Relaxed structures from a DFT study of the Ir vacancy on fcc Ir(100)

They can include metastable forms and reference structures, such as a clean host or a free molecule. Learned potentials proposed many of the starting structures, and made any amorphous part.

A slab (Ir79), relaxed in r2SCAN with the first 32 atoms held:
79
Lattice="10.8752 0 0 0 10.8752 0 0 0 23" pbc="T T F"
Ir 0 0 6.5
Ir 2.719 0 6.5
Ir 5.438 0 6.5
Ir 8.156 0 6.5
Ir 0 2.719 6.5
Ir 2.719 2.719 6.5
Ir 5.438 2.719 6.5
Ir 8.156 2.719 6.5
Ir 0 5.438 6.5
Ir 2.719 5.438 6.5
Ir 5.438 5.438 6.5
Ir 8.156 5.438 6.5
Ir 0 8.156 6.5
Ir 2.719 8.156 6.5
Ir 5.438 8.156 6.5
Ir 8.156 8.156 6.5
Ir 1.359 1.359 8.422
Ir 4.078 1.359 8.422
Ir 6.797 1.359 8.422
Ir 9.516 1.359 8.422
Ir 1.359 4.078 8.422
Ir 4.078 4.078 8.422
Ir 6.797 4.078 8.422
Ir 9.516 4.078 8.422
Ir 1.359 6.797 8.422
Ir 4.078 6.797 8.422
Ir 6.797 6.797 8.422
Ir 9.516 6.797 8.422
Ir 1.359 9.516 8.422
Ir 4.078 9.516 8.422
Ir 6.797 9.516 8.422
Ir 9.516 9.516 8.422
Ir 2.712 0 10.342
Ir 5.438 0 10.337
Ir 8.164 0 10.342
Ir 0 2.712 10.342
Ir 2.719 2.718 10.334
Ir 5.438 2.712 10.34
Ir 8.157 2.718 10.334
Ir 0 5.438 10.337
Ir 2.712 5.438 10.34
Ir 5.438 5.438 10.331
Ir 8.164 5.438 10.34
Ir 0 8.164 10.342
Ir 2.719 8.157 10.334
Ir 5.438 8.164 10.34
Ir 8.157 8.157 10.334
Ir 0 0 10.372
Ir 1.33 1.33 12.332
Ir 9.546 1.33 12.332
Ir 4.07 1.366 12.271
Ir 6.806 1.366 12.271
Ir 1.366 4.07 12.271
Ir 4.082 4.082 12.284
Ir 6.793 4.082 12.284
Ir 9.509 4.07 12.271
Ir 1.367 6.806 12.271
Ir 4.082 6.793 12.284
Ir 6.793 6.793 12.284
Ir 9.509 6.806 12.271
Ir 1.33 9.546 12.332
Ir 4.07 9.509 12.271
Ir 6.806 9.509 12.271
Ir 9.546 9.546 12.332
Ir 2.779 0 14.088
Ir 5.438 0 14.084
Ir 8.097 0 14.088
Ir 2.705 2.704 14.087
Ir 5.438 2.714 14.087
Ir 8.171 2.704 14.087
Ir 0 2.779 14.089
Ir 0 5.438 14.084
Ir 2.714 5.438 14.087
Ir 5.438 5.438 14.092
Ir 8.162 5.438 14.087
Ir 0 8.097 14.088
Ir 2.705 8.171 14.087
Ir 5.438 8.162 14.087
Ir 8.171 8.171 14.087

A slab (Ir174), relaxed in r2SCAN with the first 100 atoms held:
174
Lattice="13.5941 0 0 0 13.5941 0 0 0 27" pbc="T T F"
Ir 0 0 6.5
Ir 2.719 0 6.5
Ir 5.438 0 6.5
Ir 8.156 0 6.5
Ir 10.875 0 6.5
Ir 0 2.719 6.5
Ir 2.719 2.719 6.5
Ir 5.438 2.719 6.5
Ir 8.156 2.719 6.5
Ir 10.875 2.719 6.5
Ir 0 5.438 6.5
Ir 2.719 5.438 6.5
Ir 5.438 5.438 6.5
Ir 8.156 5.438 6.5
Ir 10.875 5.438 6.5
Ir 0 8.156 6.5
Ir 2.719 8.156 6.5
Ir 5.438 8.156 6.5
Ir 8.156 8.156 6.5
Ir 10.875 8.156 6.5
Ir 0 10.875 6.5
Ir 2.719 10.875 6.5
Ir 5.438 10.875 6.5
Ir 8.156 10.875 6.5
Ir 10.875 10.875 6.5
Ir 1.359 1.359 8.422
Ir 4.078 1.359 8.422
Ir 6.797 1.359 8.422
Ir 9.516 1.359 8.422
Ir 12.235 1.359 8.422
Ir 1.359 4.078 8.422
Ir 4.078 4.078 8.422
Ir 6.797 4.078 8.422
Ir 9.516 4.078 8.422
Ir 12.235 4.078 8.422
Ir 1.359 6.797 8.422
Ir 4.078 6.797 8.422
Ir 6.797 6.797 8.422
Ir 9.516 6.797 8.422
Ir 12.235 6.797 8.422
Ir 1.359 9.516 8.422
Ir 4.078 9.516 8.422
Ir 6.797 9.516 8.422
Ir 9.516 9.516 8.422
Ir 12.235 9.516 8.422
Ir 1.359 12.235 8.422
Ir 4.078 12.235 8.422
Ir 6.797 12.235 8.422
Ir 9.516 12.235 8.422
Ir 12.235 12.235 8.422
Ir 0 0 10.345
Ir 2.719 0 10.345
Ir 5.438 0 10.345
Ir 8.156 0 10.345
Ir 10.875 0 10.345
Ir 0 2.719 10.345
Ir 2.719 2.719 10.345
Ir 5.438 2.719 10.345
Ir 8.156 2.719 10.345
Ir 10.875 2.719 10.345
Ir 0 5.438 10.345
Ir 2.719 5.438 10.345
Ir 5.438 5.438 10.345
Ir 8.156 5.438 10.345
Ir 10.875 5.438 10.345
Ir 0 8.156 10.345
Ir 2.719 8.156 10.345
Ir 5.438 8.156 10.345
Ir 8.156 8.156 10.345
Ir 10.875 8.156 10.345
Ir 0 10.875 10.345
Ir 2.719 10.875 10.345
Ir 5.438 10.875 10.345
Ir 8.156 10.875 10.345
Ir 10.875 10.875 10.345
Ir 1.359 1.359 12.268
Ir 4.078 1.359 12.268
Ir 6.797 1.359 12.268
Ir 9.516 1.359 12.268
Ir 12.235 1.359 12.268
Ir 1.359 4.078 12.268
Ir 4.078 4.078 12.268
Ir 6.797 4.078 12.268
Ir 9.516 4.078 12.268
Ir 12.235 4.078 12.268
Ir 1.359 6.797 12.268
Ir 4.078 6.797 12.268
Ir 6.797 6.797 12.268
Ir 9.516 6.797 12.268
Ir 12.235 6.797 12.268
Ir 1.359 9.516 12.268
Ir 4.078 9.516 12.268
Ir 6.797 9.516 12.268
Ir 9.516 9.516 12.268
Ir 12.235 9.516 12.268
Ir 1.359 12.235 12.268
Ir 4.078 12.235 12.268
Ir 6.797 12.235 12.268
Ir 9.516 12.235 12.268
Ir 12.235 12.235 12.268
Ir 0 -0.001 14.218
Ir 2.713 -0.001 14.192
Ir 5.435 0 14.185
Ir 8.159 -0.001 14.185
Ir 10.881 -0.001 14.192
Ir 0 2.713 14.192
Ir 2.718 2.718 14.185
Ir 5.438 2.717 14.184
Ir 8.156 2.717 14.184
Ir 10.876 2.718 14.185
Ir 0 5.434 14.184
Ir 2.717 5.438 14.184
Ir 5.439 5.438 14.185
Ir 8.155 5.438 14.185
Ir 10.877 5.438 14.184
Ir 0 8.159 14.185
Ir 2.717 8.156 14.185
Ir 5.438 8.155 14.185
Ir 8.155 8.155 14.185
Ir 10.877 8.155 14.184
Ir 0 10.881 14.192
Ir 2.718 10.876 14.185
Ir 5.438 10.876 14.184
Ir 8.156 10.876 14.184
Ir 10.876 10.876 14.185
Ir 4.081 1.362 16.113
Ir 6.797 1.365 16.109
Ir 9.513 1.362 16.113
Ir 1.363 4.081 16.114
Ir 4.081 4.08 16.118
Ir 6.797 4.077 16.125
Ir 9.513 4.08 16.118
Ir 12.231 4.081 16.114
Ir 1.365 6.796 16.109
Ir 4.077 6.796 16.125
Ir 6.797 6.796 16.124
Ir 9.517 6.796 16.125
Ir 12.229 6.796 16.109
Ir 1.363 9.513 16.113
Ir 4.081 9.513 16.118
Ir 6.797 9.516 16.125
Ir 9.513 9.513 16.118
Ir 12.231 9.513 16.113
Ir 4.081 12.23 16.114
Ir 6.797 12.228 16.109
Ir 9.513 12.23 16.114
Ir 1.333 1.332 16.157
Ir 12.261 1.332 16.157
Ir 1.333 12.261 16.158
Ir 12.261 12.26 16.158
Ir 2.765 -0.001 17.922
Ir 5.458 -0.001 17.927
Ir 8.136 -0.001 17.927
Ir 10.829 -0.001 17.921
Ir 2.702 2.701 17.923
Ir 5.434 2.718 17.931
Ir 8.16 2.717 17.931
Ir 10.892 2.701 17.923
Ir 0 2.764 17.921
Ir 2.719 5.434 17.931
Ir 5.436 5.436 17.934
Ir 8.158 5.436 17.934
Ir 10.875 5.433 17.931
Ir 0 5.458 17.927
Ir 0 8.135 17.927
Ir 2.718 8.159 17.931
Ir 5.437 8.157 17.934
Ir 8.157 8.157 17.934
Ir 10.876 8.159 17.931
Ir 0 10.828 17.923
Ir 2.702 10.891 17.924
Ir 5.434 10.875 17.931
Ir 8.16 10.874 17.931
Ir 10.892 10.891 17.924
